Relaxed structures from a DFT study of interstitial B at the intrinsic stacking fault on (111) in Ru (Fm-3m)

They can include metastable forms, forms that only their symmetry keeps from distorting, and reference structures, such as a clean host or a free molecule. Many lattices were held, and may come from another functional. Learned potentials proposed many of the starting structures, and made any amorphous part.

A periodic cell with the fault and a point defect at one site (1 B and 132 Ru atoms), relaxed in r2SCAN:
133
Lattice="8.0307 -4.6366 0 0 9.2731 0 0 0 23.9451" pbc="T T T"
Ru 4.016 -2.319 0.041
Ru 6.691 -2.319 0.044
Ru 0 0 0.045
Ru 2.677 0.001 0.044
Ru 5.354 0 0.04
Ru 1.34 2.317 0.044
Ru 4.015 2.318 0.041
Ru 6.694 2.318 0.044
Ru 0 4.637 0.041
Ru 2.677 4.636 0.04
Ru 5.354 4.638 0.044
Ru 1.337 6.954 0.044
Ru 5.356 -3.092 2.217
Ru 1.338 -0.773 2.221
Ru 4.013 -0.773 2.222
Ru 6.694 -0.775 2.222
Ru 0 1.545 2.221
Ru 2.676 1.544 2.217
Ru 5.355 1.548 2.222
Ru 1.337 3.862 2.222
Ru 4.018 3.863 2.222
Ru 6.693 3.864 2.221
Ru 0 6.184 2.217
Ru 2.676 6.184 2.222
Ru 6.689 -3.862 4.407
Ru 2.677 -1.545 4.402
Ru 5.341 -1.536 4.4
Ru 1.342 0.775 4.407
Ru 4.03 0.779 4.4
Ru 6.691 0.756 4.4
Ru 0 3.09 4.402
Ru 2.69 3.1 4.4
Ru 5.355 3.091 4.402
Ru 1.34 5.393 4.4
Ru 4.001 5.416 4.4
Ru 0 7.724 4.407
Ru 0 0 6.543
Ru 4.029 -2.326 6.576
Ru 6.67 -2.326 6.576
Ru 2.682 0.023 6.576
Ru 5.354 0 6.572
Ru 1.361 2.31 6.576
Ru 4.002 2.31 6.576
Ru 6.711 2.302 6.576
Ru 2.677 4.636 6.572
Ru 0 4.652 6.576
Ru 5.349 4.66 6.576
Ru 1.321 6.939 6.576
Ru 1.474 -0.851 8.677
Ru 0 1.701 8.677
Ru 6.557 3.786 8.677
Ru 5.332 -3.078 8.778
Ru 4.025 -0.781 8.812
Ru 6.694 -0.761 8.812
Ru 5.342 1.541 8.812
Ru 2.699 1.558 8.778
Ru 1.337 3.876 8.812
Ru 4.006 3.856 8.812
Ru 0 6.156 8.778
Ru 2.689 6.177 8.812
B 0 0 9.736
Ru 6.628 -3.827 11.028
Ru 2.689 -1.553 10.977
Ru 5.354 -1.553 10.972
Ru 1.403 0.81 11.028
Ru 4.009 0.777 10.972
Ru 6.7 0.776 10.972
Ru 0 3.105 10.977
Ru 2.678 3.083 10.972
Ru 5.342 3.084 10.977
Ru 1.332 5.413 10.972
Ru 4.022 5.414 10.972
Ru 0 7.653 11.028
Ru 5.34 -3.083 13.119
Ru 1.348 -0.778 13.101
Ru 4.017 -0.772 13.086
Ru 6.691 -0.772 13.086
Ru 5.354 1.544 13.086
Ru 0 1.556 13.101
Ru 2.691 1.554 13.119
Ru 1.34 3.864 13.086
Ru 4.014 3.865 13.086
Ru 6.684 3.858 13.101
Ru 0 6.165 13.119
Ru 2.677 6.18 13.086
Ru 6.694 -3.865 15.249
Ru 2.679 -1.547 15.25
Ru 1.337 0.772 15.249
Ru 0 3.093 15.25
Ru 5.352 3.09 15.25
Ru 0 7.729 15.249
Ru 5.356 -1.543 15.251
Ru 4.017 0.769 15.251
Ru 6.689 0.773 15.251
Ru 2.675 3.093 15.251
Ru 1.342 5.41 15.251
Ru 4.015 5.406 15.251
Ru 4.016 -2.318 17.456
Ru 6.693 -2.317 17.455
Ru 0 0 17.453
Ru 2.678 -0.001 17.455
Ru 5.354 0 17.461
Ru 1.338 2.32 17.455
Ru 4.016 2.318 17.456
Ru 6.691 2.318 17.455
Ru 0 4.636 17.456
Ru 2.677 4.636 17.461
Ru 5.353 4.635 17.455
Ru 1.34 6.954 17.455
Ru 5.354 -3.091 19.622
Ru 1.338 -0.773 19.624
Ru 4.015 -0.773 19.621
Ru 6.693 -0.773 19.621
Ru 0 1.545 19.624
Ru 2.677 1.545 19.622
Ru 5.354 1.546 19.621
Ru 1.338 3.864 19.621
Ru 4.016 3.863 19.621
Ru 6.693 3.864 19.624
Ru 0 6.182 19.622
Ru 2.677 6.182 19.621
Ru 6.692 -3.864 21.805
Ru 2.677 -1.545 21.808
Ru 5.354 -1.545 21.81
Ru 1.339 0.773 21.805
Ru 4.016 0.773 21.81
Ru 6.692 0.772 21.81
Ru 0 3.09 21.808
Ru 2.678 3.091 21.81
Ru 5.355 3.091 21.808
Ru 1.339 5.409 21.81
Ru 4.015 5.409 21.81
Ru 0 7.727 21.805

A periodic cell with the fault and a point defect at one site (1 B and 132 Ru atoms), relaxed in r2SCAN:
133
Lattice="8.0307 -4.6366 0 0 9.2731 0 0 0 23.9451" pbc="T T T"
Ru 4.015 -2.318 0.044
Ru 6.692 -2.318 0.044
Ru 0 0 0.044
Ru 2.677 0 0.044
Ru 5.354 0 0.044
Ru 1.338 2.318 0.044
Ru 4.015 2.318 0.044
Ru 6.692 2.318 0.044
Ru 0 4.636 0.044
Ru 2.677 4.637 0.044
Ru 5.354 4.637 0.044
Ru 1.338 6.955 0.044
Ru 5.354 -3.091 2.223
Ru 1.338 -0.773 2.223
Ru 4.015 -0.773 2.225
Ru 6.692 -0.773 2.223
Ru 0 1.546 2.223
Ru 2.676 1.545 2.222
Ru 5.354 1.545 2.222
Ru 1.338 3.864 2.225
Ru 4.015 3.864 2.222
Ru 6.692 3.864 2.225
Ru 0 6.182 2.223
Ru 2.677 6.182 2.223
Ru 6.693 -3.863 4.407
Ru 5.354 -1.547 4.407
Ru 8.03 -1.545 4.407
Ru 1.34 0.773 4.401
Ru 4.015 0.772 4.409
Ru 6.691 0.773 4.401
Ru 2.676 3.091 4.409
Ru 5.354 3.091 4.409
Ru 1.338 5.41 4.407
Ru 4.015 5.407 4.401
Ru 0.001 7.728 4.407
Ru 2.677 7.726 4.407
Ru 6.692 -2.318 6.582
Ru 0.006 0.003 6.575
Ru 2.677 -0.001 6.575
Ru 5.353 -0.001 6.575
Ru 8.025 0.003 6.575
Ru 1.338 2.319 6.575
Ru 4.015 2.318 6.581
Ru 6.693 2.319 6.575
Ru 2.676 4.636 6.575
Ru 5.355 4.636 6.575
Ru 4.015 6.948 6.575
Ru 1.338 6.955 6.582
Ru 4.015 -0.793 8.745
Ru 1.321 3.874 8.745
Ru 6.709 3.874 8.745
Ru 5.352 -3.09 8.782
Ru 1.336 -0.772 8.782
Ru 6.694 -0.772 8.782
Ru -0.001 1.543 8.782
Ru 2.662 1.537 8.771
Ru 5.369 1.537 8.771
Ru 4.015 3.881 8.771
Ru 0 6.18 8.782
Ru 2.679 6.183 8.782
Ru 4.015 0.666 10.878
Ru 1.321 0.763 10.943
Ru 6.709 0.763 10.943
Ru 2.584 3.144 10.878
Ru 5.446 3.144 10.878
Ru 4.015 5.429 10.943
Ru 6.699 -3.867 10.96
Ru 5.348 -1.55 10.96
Ru 8.03 -1.539 10.96
Ru 1.332 5.406 10.96
Ru 0.001 7.735 10.96
Ru 2.683 7.723 10.96
B 4.015 2.318 12.017
Ru 5.348 -3.087 13.073
Ru 8.03 -3.098 13.073
Ru 4.015 -0.793 13.09
Ru 6.699 -0.77 13.073
Ru 1.321 3.874 13.09
Ru 6.709 3.874 13.09
Ru 0.001 6.175 13.073
Ru 2.683 6.186 13.073
Ru 1.332 8.503 13.073
Ru 2.584 1.492 13.156
Ru 5.446 1.492 13.156
Ru 4.015 3.97 13.156
Ru 6.694 -3.865 15.251
Ru 2.679 -1.547 15.251
Ru 5.352 -1.547 15.251
Ru 1.321 0.763 15.288
Ru 4.015 0.755 15.262
Ru 6.709 0.763 15.288
Ru -0.001 3.093 15.251
Ru 2.662 3.1 15.262
Ru 5.369 3.1 15.262
Ru 1.336 5.408 15.251
Ru 4.015 5.429 15.288
Ru 0 7.73 15.251
Ru 4.015 -2.312 17.458
Ru 6.692 -2.318 17.451
Ru 2.676 0 17.458
Ru 5.355 0 17.458
Ru 1.338 2.317 17.458
Ru 4.015 2.318 17.453
Ru 6.693 2.317 17.458
Ru 0.006 4.633 17.458
Ru 2.677 4.637 17.458
Ru 5.353 4.637 17.458
Ru 8.025 4.633 17.458
Ru 1.338 6.955 17.451
Ru 5.354 -3.09 19.627
Ru 8.03 -3.092 19.627
Ru 4.015 -0.771 19.632
Ru 6.693 -0.774 19.627
Ru 2.676 1.545 19.624
Ru 5.354 1.545 19.624
Ru 1.34 3.863 19.632
Ru 4.015 3.864 19.624
Ru 6.691 3.863 19.632
Ru 0.001 6.182 19.627
Ru 2.677 6.183 19.627
Ru 1.338 8.5 19.627
Ru 6.692 -3.864 21.81
Ru 2.677 -1.546 21.81
Ru 5.354 -1.546 21.81
Ru 1.338 0.773 21.808
Ru 4.015 0.772 21.811
Ru 6.692 0.773 21.808
Ru 0 3.091 21.81
Ru 2.676 3.091 21.811
Ru 5.354 3.091 21.811
Ru 1.338 5.409 21.81
Ru 4.015 5.409 21.808
Ru 0 7.727 21.81

A periodic cell with the fault and a point defect at one site (1 B and 132 Ru atoms), relaxed in r2SCAN:
133
Lattice="8.0307 -4.6366 0 0 9.2731 0 0 0 23.9451" pbc="T T T"
Ru 4.016 -2.316 0.037
Ru 6.693 -2.319 0.033
Ru 0 0 0.037
Ru 2.677 0 0.037
Ru 5.352 -0.002 0.037
Ru 1.339 2.318 0.037
Ru 4.016 2.318 0.033
Ru 6.693 2.321 0.037
Ru 0.003 4.635 0.037
Ru 2.675 4.635 0.037
Ru 5.357 4.635 0.037
Ru 1.339 6.955 0.033
Ru 8.03 -3.09 2.218
Ru 4.016 -0.773 2.211
Ru 6.683 -0.765 2.214
Ru 2.679 1.546 2.218
Ru 5.366 1.55 2.214
Ru 8.029 1.533 2.214
Ru 1.339 3.864 2.211
Ru 4.025 3.871 2.214
Ru 6.692 3.863 2.211
Ru 2.679 6.17 2.214
Ru 5.343 6.187 2.214
Ru 1.339 8.498 2.218
Ru 6.689 -3.842 4.402
Ru 5.365 -1.552 4.397
Ru 8.011 -1.554 4.402
Ru 1.339 0.773 4.374
Ru 4.019 0.794 4.402
Ru 6.693 0.773 4.403
Ru 2.698 3.083 4.402
Ru 5.344 3.085 4.397
Ru 1.339 5.421 4.397
Ru 4.016 5.409 4.403
Ru 0.018 7.714 4.402
Ru 2.66 7.714 4.402
Ru 2.785 -0.063 6.498
Ru 1.339 2.443 6.498
Ru 7.923 4.574 6.498
Ru 4.02 -2.316 6.598
Ru 6.674 -2.308 6.578
Ru 5.354 -0.005 6.598
Ru 4.034 2.329 6.578
Ru 6.688 2.321 6.598
Ru 0.005 4.639 6.598
Ru 2.673 4.639 6.598
Ru 5.354 4.631 6.598
Ru 1.339 6.933 6.578
B 1.339 0.773 7.673
Ru 5.361 -3.081 8.794
Ru 4.035 -0.784 8.812
Ru 6.687 -0.784 8.794
Ru 5.347 1.556 8.794
Ru 1.339 3.886 8.812
Ru 4.021 3.852 8.794
Ru 6.673 3.853 8.812
Ru 0.013 6.183 8.794
Ru 2.665 6.183 8.794
Ru 7.928 -3.032 8.88
Ru 2.78 1.605 8.88
Ru 1.339 8.381 8.88
Ru 2.688 -1.55 10.978
Ru 5.353 -1.545 10.979
Ru 1.339 0.773 10.996
Ru 4.025 0.765 10.978
Ru 6.693 0.773 10.974
Ru 0.002 3.102 10.978
Ru 2.675 3.102 10.978
Ru 5.356 3.092 10.979
Ru 8.02 3.087 10.978
Ru 1.339 5.407 10.979
Ru 4.016 5.409 10.974
Ru 6.684 5.402 10.978
Ru 5.353 -3.091 13.077
Ru 8.029 -3.09 13.083
Ru 4.018 -0.774 13.099
Ru 6.692 -0.773 13.077
Ru 2.68 1.547 13.083
Ru 5.355 1.546 13.077
Ru 1.339 3.866 13.099
Ru 4.016 3.864 13.077
Ru 6.69 3.862 13.099
Ru 0 6.181 13.077
Ru 2.677 6.181 13.077
Ru 1.339 8.497 13.083
Ru 2.679 -1.545 15.24
Ru 5.351 -1.544 15.248
Ru 1.339 0.773 15.243
Ru 4.016 0.771 15.24
Ru 6.693 0.773 15.242
Ru 0.001 3.092 15.24
Ru 2.676 3.092 15.24
Ru 5.358 3.093 15.248
Ru 8.029 3.091 15.24
Ru 1.339 5.405 15.248
Ru 4.016 5.409 15.242
Ru 6.692 5.407 15.24
Ru 4.017 -2.32 17.446
Ru 6.693 -2.319 17.449
Ru 0.002 0.001 17.449
Ru 2.675 0.001 17.449
Ru 5.356 -0.001 17.446
Ru 1.339 2.316 17.449
Ru 4.015 2.318 17.449
Ru 6.691 2.317 17.446
Ru 0 4.638 17.446
Ru 2.677 4.638 17.446
Ru 5.352 4.635 17.446
Ru 1.339 6.955 17.449
Ru 1.339 -0.773 19.615
Ru 4.016 -0.773 19.616
Ru 6.693 -0.772 19.617
Ru 0 1.545 19.615
Ru 2.677 1.545 19.615
Ru 5.355 1.545 19.617
Ru 1.339 3.864 19.616
Ru 4.016 3.865 19.617
Ru 6.692 3.863 19.616
Ru -0.001 6.181 19.617
Ru 2.678 6.181 19.617
Ru 5.353 6.181 19.617
Ru 6.693 -3.864 21.804
Ru 2.677 -1.546 21.804
Ru 5.354 -1.546 21.803
Ru 1.339 0.773 21.802
Ru 4.016 0.773 21.804
Ru 6.693 0.773 21.798
Ru 0 3.091 21.804
Ru 2.677 3.091 21.804
Ru 5.354 3.091 21.803
Ru 1.339 5.409 21.803
Ru 4.016 5.409 21.798
Ru 0 7.727 21.804

A periodic cell with the fault and a point defect at one site (1 B and 132 Ru atoms), relaxed in r2SCAN:
133
Lattice="8.0307 -4.6366 0 0 9.2731 0 0 0 23.9451" pbc="T T T"
Ru 6.673 -2.307 0.033
Ru 4.035 2.33 0.033
Ru 1.339 6.932 0.033
Ru 4.019 -2.315 0.056
Ru 5.353 -0.004 0.056
Ru 6.689 2.322 0.056
Ru 0.005 4.638 0.056
Ru 2.673 4.638 0.056
Ru 5.356 4.632 0.056
B 1.339 0.773 1.14
Ru 5.357 -3.084 2.226
Ru 4.034 -0.783 2.248
Ru 6.688 -0.779 2.226
Ru 5.351 1.553 2.226
Ru 1.339 3.885 2.248
Ru 4.02 3.858 2.226
Ru 6.675 3.854 2.248
Ru 0.008 6.181 2.226
Ru 2.669 6.181 2.226
Ru 7.924 -3.029 2.33
Ru 2.784 1.607 2.33
Ru 1.339 8.377 2.33
Ru 2.695 -1.537 4.439
Ru 5.341 -1.538 4.444
Ru 4.017 0.753 4.439
Ru 6.692 0.773 4.443
Ru 0.017 3.103 4.439
Ru 2.661 3.103 4.439
Ru 5.367 3.098 4.444
Ru 8.013 3.1 4.439
Ru 1.339 5.395 4.444
Ru 4.016 5.409 4.443
Ru 6.691 5.389 4.439
Ru 1.339 0.773 4.464
Ru 6.692 -2.318 6.613
Ru 2.678 -0.001 6.611
Ru 5.365 -0.005 6.613
Ru 8.03 0.012 6.613
Ru 1.339 2.32 6.611
Ru 4.016 2.318 6.613
Ru 6.682 2.311 6.613
Ru 2.678 4.649 6.613
Ru 5.343 4.631 6.613
Ru 8.03 4.636 6.611
Ru 4.026 6.948 6.613
Ru 1.339 6.955 6.613
Ru 5.357 -3.089 8.812
Ru 8.03 -3.09 8.812
Ru 4.014 -0.772 8.816
Ru 6.692 -0.777 8.812
Ru 2.679 1.546 8.812
Ru 5.351 1.548 8.812
Ru 1.339 3.862 8.816
Ru 4.016 3.86 8.812
Ru 6.694 3.865 8.816
Ru 0.004 6.184 8.812
Ru 2.674 6.184 8.812
Ru 1.339 8.499 8.812
Ru 2.678 -1.545 10.969
Ru 5.354 -1.545 10.97
Ru 1.339 0.773 10.97
Ru 4.015 0.772 10.969
Ru 6.692 0.773 10.971
Ru 0.001 3.092 10.969
Ru 2.676 3.092 10.969
Ru 5.354 3.091 10.97
Ru 8.03 3.092 10.969
Ru 1.339 5.409 10.97
Ru 4.016 5.409 10.971
Ru 6.693 5.408 10.969
Ru 5.354 -3.091 13.071
Ru 1.339 -0.773 13.071
Ru 4.015 -0.773 13.071
Ru 6.693 -0.772 13.071
Ru 0 1.546 13.071
Ru 2.677 1.546 13.071
Ru 5.354 1.545 13.071
Ru 1.339 3.864 13.071
Ru 4.015 3.864 13.071
Ru 6.693 3.864 13.071
Ru 0 6.182 13.071
Ru 2.677 6.182 13.071
Ru 6.692 -3.863 15.23
Ru 2.677 -1.546 15.23
Ru 5.353 -1.545 15.229
Ru 1.339 0.773 15.232
Ru 4.016 0.773 15.23
Ru 6.692 0.773 15.229
Ru 0 3.091 15.23
Ru 2.678 3.091 15.23
Ru 5.355 3.091 15.229
Ru 1.339 5.409 15.229
Ru 4.016 5.409 15.229
Ru 0.001 7.727 15.23
Ru 4.016 -2.318 17.433
Ru 6.693 -2.318 17.429
Ru 0 0 17.432
Ru 2.677 0 17.432
Ru 5.353 0 17.433
Ru 1.339 2.318 17.432
Ru 4.015 2.318 17.429
Ru 6.692 2.319 17.433
Ru 0.001 4.636 17.433
Ru 2.676 4.636 17.433
Ru 5.355 4.636 17.433
Ru 1.339 6.955 17.429
Ru 1.339 -0.773 19.604
Ru 4.015 -0.773 19.603
Ru 6.683 -0.766 19.601
Ru 0 1.546 19.604
Ru 2.677 1.546 19.604
Ru 8.03 1.534 19.601
Ru 5.365 1.55 19.601
Ru 1.339 3.864 19.603
Ru 4.025 3.871 19.601
Ru 6.693 3.864 19.603
Ru 2.678 6.171 19.601
Ru 5.343 6.187 19.601
Ru 6.689 -3.842 21.792
Ru 5.368 -1.554 21.786
Ru 8.011 -1.553 21.792
Ru 1.339 0.773 21.768
Ru 4.019 0.794 21.792
Ru 6.692 0.773 21.793
Ru 2.697 3.083 21.792
Ru 5.34 3.083 21.786
Ru 1.339 5.426 21.786
Ru 4.016 5.409 21.793
Ru 0.017 7.714 21.792
Ru 2.66 7.714 21.792
Ru 2.783 -0.061 23.894
Ru 1.339 2.441 23.894
Ru 7.925 4.575 23.894
